Relaxed structures: Fm-3m Rb2Se(111) on Fm-3m ZrO2(111)

4 cells of Rb2Se(111) on 9 of ZrO2(111), with [1-10] along [10-1]; the film is strained by −4.7% and −4.7% in the plane and +4.7% along its normal. The learned potential PET-MAD placed the film on the substrate, for up to three pairs of terminations. DFT then relaxed up to 6 Å on each side of the interface, with the rest of the substrate held and the rest of the film rigid, and the same atoms of each slab alone.

The interface (126 O, 32 Rb, 16 Se and 63 Zr atoms), relaxed in r2SCAN+rVV10:
237
Lattice="10.7778 0 0 -5.3889 9.3339 0 0 0 53.76" pbc="T T F"
O 0.003 2.074 7.28
O 3.596 2.074 7.28
O 7.188 2.074 7.28
O -1.793 5.186 7.28
O 1.799 5.186 7.28
O 5.392 5.186 7.28
O -3.59 8.297 7.28
O 0.003 8.297 7.28
O 3.596 8.297 7.28
Zr 1.795 3.103 8.074
Zr 5.387 3.103 8.074
Zr 8.98 3.103 8.074
Zr -0.002 6.214 8.074
Zr 3.591 6.214 8.074
Zr 7.184 6.214 8.074
Zr -1.798 9.326 8.074
Zr 1.795 9.326 8.074
Zr 5.387 9.326 8.074
O 1.798 1.035 8.814
O 5.391 1.035 8.814
O 8.984 1.035 8.814
O 0.002 4.146 8.814
O 3.595 4.146 8.814
O 7.187 4.146 8.814
O -1.794 7.258 8.814
O 1.798 7.258 8.814
O 5.391 7.258 8.814
O -1.796 3.109 10.221
O 1.797 3.109 10.221
O 5.39 3.109 10.221
O -3.592 6.221 10.221
O 0.001 6.221 10.221
O 3.593 6.221 10.221
O -5.388 9.332 10.221
O -1.796 9.332 10.221
O 1.797 9.332 10.221
Zr 1.792 1.035 10.967
Zr 5.385 1.035 10.967
Zr 8.977 1.035 10.967
Zr -0.004 4.146 10.967
Zr 3.588 4.146 10.967
Zr 7.181 4.146 10.967
Zr -1.801 7.257 10.967
Zr 1.792 7.257 10.967
Zr 5.385 7.257 10.967
O 0.001 2.072 11.696
O 3.593 2.072 11.696
O 7.186 2.072 11.696
O -1.796 5.184 11.696
O 1.797 5.184 11.696
O 5.39 5.184 11.696
O -3.592 8.295 11.696
O 0.001 8.295 11.696
O 3.593 8.295 11.696
O 1.796 1.037 13.166
O 5.389 1.037 13.166
O 8.982 1.037 13.166
O 0 4.148 13.166
O 3.593 4.148 13.166
O 7.185 4.148 13.166
O -1.796 7.26 13.166
O 1.796 7.26 13.166
O 5.389 7.26 13.166
Zr 0 2.074 13.899
Zr 3.593 2.074 13.899
Zr 7.185 2.074 13.899
Zr -1.796 5.186 13.899
Zr 1.796 5.186 13.899
Zr 5.389 5.186 13.899
Zr -3.593 8.297 13.899
Zr 0 8.297 13.899
Zr 3.593 8.297 13.899
O 0 0 14.633
O 3.593 0 14.633
O 7.185 0 14.633
O -1.796 3.111 14.633
O 1.796 3.111 14.633
O 5.389 3.111 14.633
O -3.593 6.223 14.633
O 0 6.223 14.633
O 3.593 6.223 14.633
O 0 2.074 16.099
O 3.593 2.074 16.099
O 7.185 2.074 16.099
O -1.796 5.186 16.099
O 1.796 5.186 16.099
O 5.389 5.186 16.099
O -3.593 8.297 16.099
O 0 8.297 16.099
O 3.593 8.297 16.099
Zr 0 0 16.833
Zr 3.593 0 16.833
Zr 7.185 0 16.833
Zr -1.796 3.111 16.833
Zr 1.796 3.111 16.833
Zr 5.389 3.111 16.833
Zr -3.593 6.223 16.833
Zr 0 6.223 16.833
Zr 3.593 6.223 16.833
O 1.796 1.037 17.566
O 5.389 1.037 17.566
O 8.982 1.037 17.566
O 0 4.148 17.566
O 3.593 4.148 17.566
O 7.185 4.148 17.566
O -1.796 7.26 17.566
O 1.796 7.26 17.566
O 5.389 7.26 17.566
O 0 0 19.033
O 3.593 0 19.033
O 7.185 0 19.033
O -1.796 3.111 19.033
O 1.796 3.111 19.033
O 5.389 3.111 19.033
O -3.593 6.223 19.033
O 0 6.223 19.033
O 3.593 6.223 19.033
Zr 1.796 1.037 19.766
Zr 5.389 1.037 19.766
Zr 8.982 1.037 19.766
Zr 0 4.148 19.766
Zr 3.593 4.148 19.766
Zr 7.185 4.148 19.766
Zr -1.796 7.26 19.766
Zr 1.796 7.26 19.766
Zr 5.389 7.26 19.766
O 0 2.074 20.5
O 3.593 2.074 20.5
O 7.185 2.074 20.5
O -1.796 5.186 20.5
O 1.796 5.186 20.5
O 5.389 5.186 20.5
O -3.593 8.297 20.5
O 0 8.297 20.5
O 3.593 8.297 20.5
O 1.794 1.039 21.987
O 5.394 1.042 21.979
O 8.977 1.041 21.975
O -0.005 4.149 21.976
O 7.185 4.145 21.974
O 3.594 4.151 21.976
O -1.795 7.256 21.985
O 1.795 7.259 21.974
O 5.385 7.257 21.982
Zr 0.001 2.077 22.704
Zr 3.59 2.079 22.709
Zr 7.184 2.074 22.691
Zr -1.791 5.188 22.704
Zr 1.797 5.19 22.721
Zr 5.379 5.189 22.71
Zr -3.594 8.296 22.708
Zr 0.003 8.291 22.714
Zr 3.589 8.287 22.714
O 3.605 0.003 23.445
O -1.799 3.114 23.448
O 7.179 6.208 23.445
O 5.369 9.333 23.447
O 1.794 3.13 23.451
O 5.39 3.121 23.451
O 0.013 6.218 23.463
O 3.579 6.22 23.467
O 1.802 9.328 23.451
O 0.014 2.078 24.849
O 3.58 2.085 24.849
O 7.178 2.063 24.849
O -3.595 8.296 24.825
O -1.786 5.198 24.858
O 1.799 5.186 24.908
O 5.368 5.199 24.875
O 0.01 8.287 24.866
O 3.584 8.28 24.883
Zr 0.002 -0.001 25.585
Zr 3.592 0.003 25.586
Zr 7.186 0.015 25.584
Zr 1.79 3.102 25.603
Zr 5.396 3.111 25.578
Zr 8.976 3.111 25.566
Zr -0.014 6.225 25.628
Zr 3.586 6.219 25.648
Zr 7.183 6.223 25.576
O 1.801 1.008 26.369
O 5.37 1.043 26.369
O 8.99 1.053 26.369
O -0.028 4.126 26.401
O 3.606 4.12 26.416
O 7.19 4.144 26.355
O -1.824 7.284 26.372
O 1.783 7.272 26.429
O 5.433 7.289 26.393
Rb -1.167 3.23 29.247
Rb -3.859 7.943 29.172
Rb 4.205 3.221 29.277
Rb 1.518 7.943 29.317
Se 1.512 1.69 30.536
Se -1.173 6.353 30.473
Se 4.22 6.358 30.459
Se 6.912 1.708 30.577
Rb 4.204 0.123 31.826
Rb 9.61 0.122 31.821
Rb 1.519 4.809 31.803
Rb 6.912 4.83 31.801
Rb 1.519 1.693 34.052
Rb 6.908 1.693 34.052
Rb -1.175 6.36 34.052
Rb 4.213 6.36 34.052
Se 4.214 0.137 35.331
Se 9.603 0.137 35.331
Se 1.519 4.804 35.331
Se 6.908 4.804 35.331
Rb -1.176 3.249 36.61
Rb 4.213 3.249 36.61
Rb -3.87 7.916 36.61
Rb 1.519 7.916 36.61
Rb 4.213 0.137 38.884
Rb 9.602 0.137 38.884
Rb 1.519 4.804 38.884
Rb 6.908 4.804 38.884
Se -1.175 3.249 40.162
Se 4.214 3.249 40.162
Se -3.87 7.915 40.162
Se 1.519 7.915 40.162
Rb 1.519 1.694 41.442
Rb 6.908 1.694 41.442
Rb -1.176 6.36 41.442
Rb 4.213 6.36 41.442
Rb -1.173 3.253 43.684
Rb 4.216 3.253 43.684
Rb -3.867 7.92 43.684
Rb 1.522 7.92 43.684
Se 1.523 1.705 45.012
Se 6.912 1.705 45.012
Se -1.171 6.372 45.012
Se 4.217 6.372 45.012
Rb 4.217 0.146 46.366
Rb 9.606 0.146 46.366
Rb 1.523 4.814 46.366
Rb 6.912 4.814 46.366

The strained slab of Fm-3m Rb2Se(111) alone (32 Rb and 16 Se atoms), relaxed in r2SCAN+rVV10:
48
Lattice="10.7778 0 0 -5.3889 9.3339 0 0 0 30.72" pbc="T T F"
Rb -1.194 3.249 6.803
Rb 4.196 3.249 6.803
Rb -3.888 7.916 6.803
Rb 1.501 7.916 6.803
Se 1.502 1.694 8.103
Se 6.891 1.694 8.103
Se -1.193 6.361 8.103
Se 4.196 6.361 8.103
Rb 4.197 0.139 9.43
Rb 9.586 0.139 9.43
Rb 1.502 4.805 9.43
Rb 6.891 4.805 9.43
Rb 1.505 1.696 11.666
Rb 6.894 1.696 11.666
Rb -1.189 6.363 11.666
Rb 4.2 6.363 11.666
Se 4.2 0.14 12.945
Se 9.589 0.14 12.945
Se 1.506 4.807 12.945
Se 6.895 4.807 12.945
Rb -1.189 3.252 14.224
Rb 4.2 3.252 14.224
Rb -3.884 7.919 14.224
Rb 1.505 7.919 14.224
Rb 4.2 0.14 16.498
Rb 9.589 0.14 16.498
Rb 1.505 4.807 16.498
Rb 6.894 4.807 16.498
Se -1.189 3.251 17.776
Se 4.2 3.251 17.776
Se -3.883 7.918 17.776
Se 1.506 7.918 17.776
Rb 1.505 1.696 19.056
Rb 6.894 1.696 19.056
Rb -1.189 6.363 19.056
Rb 4.2 6.363 19.056
Rb -1.186 3.256 21.298
Rb 4.203 3.256 21.298
Rb -3.88 7.923 21.298
Rb 1.508 7.923 21.298
Se 1.509 1.708 22.626
Se 6.898 1.708 22.626
Se -1.185 6.375 22.626
Se 4.204 6.375 22.626
Rb 4.204 0.149 23.98
Rb 9.592 0.149 23.98
Rb 1.509 4.816 23.98
Rb 6.898 4.816 23.98
